Relaxed structures from a DFT study of the ligand transfer F* + Sn(acac)2 → acac* + SnF(acac), which hands acac to a top Al atom (originally bonded to 4 F and 2 O) on amorphous AlOF

They can include metastable forms and reference structures, such as a clean host or a free molecule. Learned potentials proposed many of the starting structures, and made any amorphous part.

A slab (Al36C10F36H14O40Sn), relaxed in r2SCAN+rVV10 with the first 50 atoms held:
137
Lattice="11.8 0 0 0 11.8 0 0 0 30" pbc="T T F"
F 10.697 7.894 6
F 9.956 0.698 6.312
F 0.081 10.541 6.388
F 7.578 2.884 6.626
F 10.168 3.12 6.922
Al 11.182 9.065 7.038
F 0.736 4.896 7.112
F 4.406 11.67 7.09
F 0.494 1.266 7.216
F 5.581 4.692 7.21
Al 8.903 1.732 7.39
Al 10.992 11.716 7.613
F 3.149 5.864 7.743
O 7.801 0.434 7.751
O 10.007 10.14 7.834
Al 11.315 3.894 7.93
F 7.989 8.231 7.868
F 2.638 10.022 7.952
Al 6.657 3.512 8.078
O 0.449 8.503 8.326
O 5.63 2.116 8.474
Al 1.987 4.706 8.517
Al 3.735 11.307 8.586
O 10.121 1.186 8.706
Al 4.669 5.369 8.722
Al 6.506 0.613 8.793
F 8.25 3.054 8.789
O 0.904 3.211 8.783
F 10.396 4.955 8.819
Al 1.187 1.349 8.881
O 0.516 11.398 8.9
O 2.969 1.115 9.017
O 3.532 3.892 8.958
O 5.281 7.063 9.12
Al 8.951 9.459 9.069
Al 6.886 7.761 9.151
Al 1.305 9.852 9.228
F 1.041 6.029 9.378
O 5.343 11.234 9.398
Al 4.187 2.355 9.492
O 6.14 4.533 9.494
Al 11.675 7.544 9.806
O 9.956 8.141 9.762
O 7.263 9.385 9.835
O 7.86 6.577 10.014
F 2.766 10.49 10.148
Al 9.255 0.782 10.188
F 3.42 5.972 10.242
F 9.342 10.8 10.253
O 7.462 0.971 10.381
F 0.792 1.456 10.618
O 0.733 8.895 10.707
Al 6.987 5.265 10.89
Al 4.459 7.235 10.91
Al 6 10.324 10.855
O 4.941 2.039 11.083
Al 9.26 7.073 11.055
O 5.003 8.898 11.119
O 10.977 6.393 11.179
Al 6.697 2.112 11.512
F 2.385 3.432 11.538
O 10.024 1.243 11.626
O 7.492 3.679 11.678
O 5.569 6.032 11.697
F 11.75 3.513 11.789
O 4.73 11.151 12.033
F 7.341 10.401 12.146
F 2.627 1.087 12.203
Al 1.095 2.155 12.178
O 3.219 7.795 12.215
Al 11.601 5.201 12.286
O 9.024 8.277 12.329
Al 3.781 9.6 12.335
O 8.234 5.945 12.351
Al 0.547 9.415 12.373
Al 4.528 1.044 12.622
O 2.074 10.248 12.84
O 10.824 10.272 12.771
Al 10.542 0.267 12.922
O 1.407 5.435 12.949
O 6.338 1.329 13.074
Al 2.813 4.163 13.123
Al 8.94 9.903 13.09
O 0.417 0.841 13.232
Al 8.317 4.345 13.171
F 0.681 7.914 13.238
F 10.237 4.74 13.275
F 4.073 2.91 13.369
Al 5.45 5.965 13.446
Al 2.357 6.887 13.461
Al 8.091 7.387 13.6
O 3.765 5.538 13.698
O 8.963 11.648 13.732
F 1.61 3.003 13.762
Al 1.905 11.729 13.823
F 6.604 4.719 13.948
O 6.293 7.412 13.921
F 8.607 2.941 14.048
F 4.613 9.354 13.954
F 3.607 0.461 14.165
Al 7.413 0.569 14.268
O 8.048 9.055 14.407
Al 6.272 9.116 14.668
F 6.391 10.945 14.664
F 8.79 6.387 14.819
F 2.434 7.456 15.029
F 1.456 11.308 15.367
F 7.442 1.248 15.781
H 5.137 3.956 16.136
H 3.305 9.609 16.212
O 5.908 8.736 16.357
H 9.088 2.479 16.598
O 6.671 5.958 16.608
C 4.815 8.309 16.923
C 5.453 5.888 16.966
H 10.695 3.055 17.053
C 4.899 4.497 17.056
H 3.827 4.479 17.234
O 9.367 5.167 17.235
Sn 8.414 7.068 17.248
C 3.756 9.324 17.167
C 4.608 6.978 17.251
C 9.692 2.855 17.431
H 3.623 6.736 17.625
H 4.205 10.223 17.593
H 2.964 8.948 17.809
H 5.419 3.96 17.855
C 9.066 4.121 17.907
H 9.716 2.087 18.201
C 8.198 4.096 19.01
O 7.701 6.415 19.191
H 8.023 3.133 19.469
C 7.592 5.205 19.598
H 5.729 5.389 20.594
C 6.737 5.029 20.817
H 6.689 3.995 21.151
H 7.124 5.657 21.621

A slab (Al36C10F36H14O40Sn), relaxed in r2SCAN+rVV10 with the first 50 atoms held:
137
Lattice="11.8 0 0 0 11.8 0 0 0 30" pbc="T T F"
F 10.697 7.894 6
F 9.956 0.698 6.312
F 0.081 10.541 6.388
F 7.578 2.884 6.626
F 10.168 3.12 6.922
Al 11.182 9.065 7.038
F 0.736 4.896 7.112
F 4.406 11.67 7.09
F 0.494 1.266 7.216
F 5.581 4.692 7.21
Al 8.903 1.732 7.39
Al 10.992 11.716 7.613
F 3.149 5.864 7.743
O 7.801 0.434 7.751
O 10.007 10.14 7.834
Al 11.315 3.894 7.93
F 7.989 8.231 7.868
F 2.638 10.022 7.952
Al 6.657 3.512 8.078
O 0.449 8.503 8.326
O 5.63 2.116 8.474
Al 1.987 4.706 8.517
Al 3.735 11.307 8.586
O 10.121 1.186 8.706
Al 4.669 5.369 8.722
Al 6.506 0.613 8.793
F 8.25 3.054 8.789
O 0.904 3.211 8.783
F 10.396 4.955 8.819
Al 1.187 1.349 8.881
O 0.516 11.398 8.9
O 2.969 1.115 9.017
O 3.532 3.892 8.958
O 5.281 7.063 9.12
Al 8.951 9.459 9.069
Al 6.886 7.761 9.151
Al 1.305 9.852 9.228
F 1.041 6.029 9.378
O 5.343 11.234 9.398
Al 4.187 2.355 9.492
O 6.14 4.533 9.494
Al 11.675 7.544 9.806
O 9.956 8.141 9.762
O 7.263 9.385 9.835
O 7.86 6.577 10.014
F 2.766 10.49 10.148
Al 9.255 0.782 10.188
F 3.42 5.972 10.242
F 9.342 10.8 10.253
O 7.462 0.971 10.381
F 0.788 1.432 10.616
O 0.739 8.892 10.707
Al 6.998 5.258 10.906
Al 4.462 7.234 10.901
Al 6.006 10.321 10.854
O 4.948 2.036 11.083
Al 9.255 7.067 11.056
O 5.002 8.897 11.113
O 10.975 6.393 11.161
Al 6.714 2.134 11.519
F 2.371 3.39 11.519
O 10.026 1.223 11.632
F 11.731 3.496 11.747
O 7.488 3.695 11.732
O 5.57 6.049 11.699
O 4.738 11.146 12.03
F 2.607 1.058 12.23
Al 1.06 2.145 12.169
Al 11.593 5.183 12.243
O 3.219 7.793 12.214
F 7.352 10.338 12.166
O 8.207 5.949 12.31
Al 3.783 9.595 12.324
O 9.051 8.231 12.379
Al 0.556 9.403 12.374
Al 4.558 1.042 12.621
O 2.08 10.24 12.849
O 10.832 10.245 12.785
Al 10.539 0.237 12.92
O 1.399 5.415 12.897
O 6.356 1.326 13.071
Al 2.797 4.139 13.097
Al 8.948 9.857 13.123
O 0.407 0.824 13.232
F 0.689 7.901 13.238
Al 8.299 4.435 13.292
F 10.257 4.747 13.253
F 4.053 2.885 13.356
Al 5.412 5.956 13.441
Al 2.345 6.857 13.434
Al 8.083 7.314 13.626
F 1.582 2.995 13.744
O 3.735 5.519 13.665
O 8.973 11.61 13.741
Al 1.938 11.76 13.772
F 4.619 9.336 13.945
F 6.511 4.694 13.958
O 6.276 7.374 13.991
F 8.585 2.982 14.099
F 3.652 0.445 14.156
Al 7.435 0.567 14.256
O 8.069 8.976 14.452
F 6.428 10.919 14.588
F 8.609 6.012 14.689
Al 6.271 9.093 14.659
F 2.405 7.36 15.029
F 1.541 11.377 15.361
F 7.453 1.179 15.797
O 5.824 9.035 16.386
Sn 3.173 9.755 16.85
H 8.305 8.17 16.85
O 4.522 11.473 17.133
C 6.642 9.388 17.357
H 5.562 1.937 17.523
C 7.679 8.382 17.721
C 5.62 11.633 17.732
H 7.178 7.447 17.986
C 6.571 10.605 17.985
C 5.89 1.207 18.26
O 2.024 10.936 18.27
H 6.941 1.364 18.485
H 8.306 8.713 18.545
O 3.981 8.94 18.721
H 7.363 10.842 18.682
H 5.294 1.346 19.168
H 1.824 1.531 19.382
C 2.357 11.284 19.446
H 0.533 0.471 19.906
C 4.039 9.505 19.862
C 1.604 0.657 19.999
C 3.335 10.656 20.23
H 5.951 8.802 20.448
C 4.939 8.835 20.857
H 1.855 0.869 21.036
H 4.615 7.801 20.989
H 3.499 11.043 21.226
H 4.951 9.339 21.821

A slab (Al36C5F35H7O38), relaxed in r2SCAN+rVV10 with the first 50 atoms held:
121
Lattice="11.8 0 0 0 11.8 0 0 0 30" pbc="T T F"
F 10.697 7.894 6
F 9.956 0.698 6.312
F 0.081 10.541 6.388
F 7.578 2.884 6.626
F 10.168 3.12 6.922
Al 11.182 9.065 7.038
F 0.736 4.896 7.112
F 4.406 11.67 7.09
F 0.494 1.266 7.216
F 5.581 4.692 7.21
Al 8.903 1.732 7.39
Al 10.992 11.716 7.613
F 3.149 5.864 7.743
O 7.801 0.434 7.751
O 10.007 10.14 7.834
Al 11.315 3.894 7.93
F 7.989 8.231 7.868
F 2.638 10.022 7.952
Al 6.657 3.512 8.078
O 0.449 8.503 8.326
O 5.63 2.116 8.474
Al 1.987 4.706 8.517
Al 3.735 11.307 8.586
O 10.121 1.186 8.706
Al 4.669 5.369 8.722
Al 6.506 0.613 8.793
F 8.25 3.054 8.789
O 0.904 3.211 8.783
F 10.396 4.955 8.819
Al 1.187 1.349 8.881
O 0.516 11.398 8.9
O 2.969 1.115 9.017
O 3.532 3.892 8.958
O 5.281 7.063 9.12
Al 8.951 9.459 9.069
Al 6.886 7.761 9.151
Al 1.305 9.852 9.228
F 1.041 6.029 9.378
O 5.343 11.234 9.398
Al 4.187 2.355 9.492
O 6.14 4.533 9.494
Al 11.675 7.544 9.806
O 9.956 8.141 9.762
O 7.263 9.385 9.835
O 7.86 6.577 10.014
F 2.766 10.49 10.148
Al 9.255 0.782 10.188
F 3.42 5.972 10.242
F 9.342 10.8 10.253
O 7.462 0.971 10.381
F 0.797 1.439 10.61
O 0.782 8.864 10.704
Al 5.935 10.29 10.812
Al 6.99 5.285 10.934
Al 4.466 7.194 10.974
O 4.931 2.077 11.054
Al 9.263 7.061 11.061
O 4.943 8.889 11.073
O 10.972 6.378 11.209
Al 6.674 2.187 11.412
F 2.424 3.44 11.504
O 10.059 1.24 11.605
O 7.623 3.648 11.626
F 0.012 3.514 11.724
O 5.617 6.086 11.779
O 4.703 11.167 11.982
F 2.669 1.089 12.137
Al 1.159 2.178 12.138
Al 11.541 5.162 12.336
O 3.221 7.821 12.272
O 9.062 8.334 12.282
Al 3.804 9.601 12.335
O 8.318 5.918 12.388
Al 0.737 9.324 12.385
F 6.986 10.104 12.392
Al 4.511 1.065 12.568
Al 10.698 0.219 12.798
O 11.068 10.227 12.824
O 6.338 1.31 12.935
O 2.163 10.253 12.88
O 1.36 5.402 12.994
Al 2.833 4.162 13.096
O 0.493 0.849 13.187
Al 8.257 4.291 13.241
F 10.168 4.386 13.202
F 4.07 2.859 13.342
F 0.755 7.876 13.297
Al 9.384 9.739 13.285
Al 2.392 6.829 13.501
F 6.367 4.392 13.569
O 3.763 5.546 13.569
Al 5.524 5.968 13.648
O 9.123 11.541 13.578
F 1.642 2.982 13.733
Al 8.386 7.309 13.671
O 6.558 7.493 13.819
Al 1.941 11.734 13.845
Al 7.659 0.681 13.859
F 4.844 9.46 13.925
Al 6.604 9.301 13.987
F 3.63 0.468 14.142
F 8.348 2.328 14.11
F 9.889 6.939 14.398
O 8.292 9.08 14.498
F 6.759 11.201 14.707
O 8.213 5.06 14.878
F 2.535 7.404 15.064
F 1.427 11.372 15.376
O 5.51 5.867 15.507
H 9.808 3.467 16.21
C 8.314 4.972 16.16
H 10.4 5.113 16.363
C 9.604 4.433 16.679
C 6.002 5.829 16.663
C 7.311 5.405 17.011
H 4.402 7.005 17.423
H 9.613 4.327 17.761
C 5.068 6.216 17.772
H 4.439 5.353 18.008
H 7.532 5.377 18.069
H 5.592 6.514 18.678
